Relaxed structures: Cu3Sn with Pt on 6 of 30 Cu sites and Al on 3 of 10 Sn sites

The cell and atoms relaxed within their starting symmetry. The learned potential PET-MAD chose the sites of any additives.

The crystal (Al3Cu24Pt6Sn7), relaxed in r2SCAN:
{"group": "Pm", "cell": {"a": 5.42, "b": 4.331, "c": 23.983, "beta": 96.49}, "sites": [["Al", "1a", 0.0786, 0, 0.1319], ["Al", "1a", 0.4609, 0, 0.9384], ["Al", "1b", 0.5414, 0.5, 0.0664], ["Cu", "1a", 0.0647, 0, 0.6311], ["Cu", "1a", 0.4641, 0, 0.4289], ["Cu", "1a", 0.559, 0, 0.6298], ["Cu", "1a", 0.5723, 0, 0.1318], ["Cu", "1a", 0.6551, 0, 0.8377], ["Cu", "1a", 0.6706, 0, 0.3376], ["Cu", "1a", 0.7688, 0, 0.5389], ["Cu", "1a", 0.7854, 0, 0.0366], ["Cu", "1a", 0.8698, 0, 0.2246], ["Cu", "1a", 0.8765, 0, 0.7427], ["Cu", "1a", 0.9653, 0, 0.4291], ["Cu", "1a", 0.9714, 0, 0.9439], ["Cu", "1b", 0.0322, 0.5, 0.5683], ["Cu", "1b", 0.0361, 0.5, 0.0639], ["Cu", "1b", 0.1258, 0.5, 0.2582], ["Cu", "1b", 0.1315, 0.5, 0.7733], ["Cu", "1b", 0.2194, 0.5, 0.972], ["Cu", "1b", 0.2291, 0.5, 0.4576], ["Cu", "1b", 0.3278, 0.5, 0.6595], ["Cu", "1b", 0.3379, 0.5, 0.1593], ["Cu", "1b", 0.4356, 0.5, 0.8709], ["Cu", "1b", 0.4384, 0.5, 0.3662], ["Cu", "1b", 0.5347, 0.5, 0.5683], ["Cu", "1b", 0.9311, 0.5, 0.3656], ["Pt", "1a", 0.1727, 0, 0.8435], ["Pt", "1a", 0.2856, 0, 0.0376], ["Pt", "1a", 0.3655, 0, 0.2269], ["Pt", "1b", 0.6258, 0.5, 0.7692], ["Pt", "1b", 0.7097, 0.5, 0.9704], ["Pt", "1b", 0.8428, 0.5, 0.1576], ["Sn", "1a", 0.1669, 0, 0.3297], ["Sn", "1a", 0.263, 0, 0.5299], ["Sn", "1a", 0.3563, 0, 0.7323], ["Sn", "1b", 0.6391, 0.5, 0.2637], ["Sn", "1b", 0.7345, 0.5, 0.4669], ["Sn", "1b", 0.831, 0.5, 0.6683], ["Sn", "1b", 0.9233, 0.5, 0.8715]]}
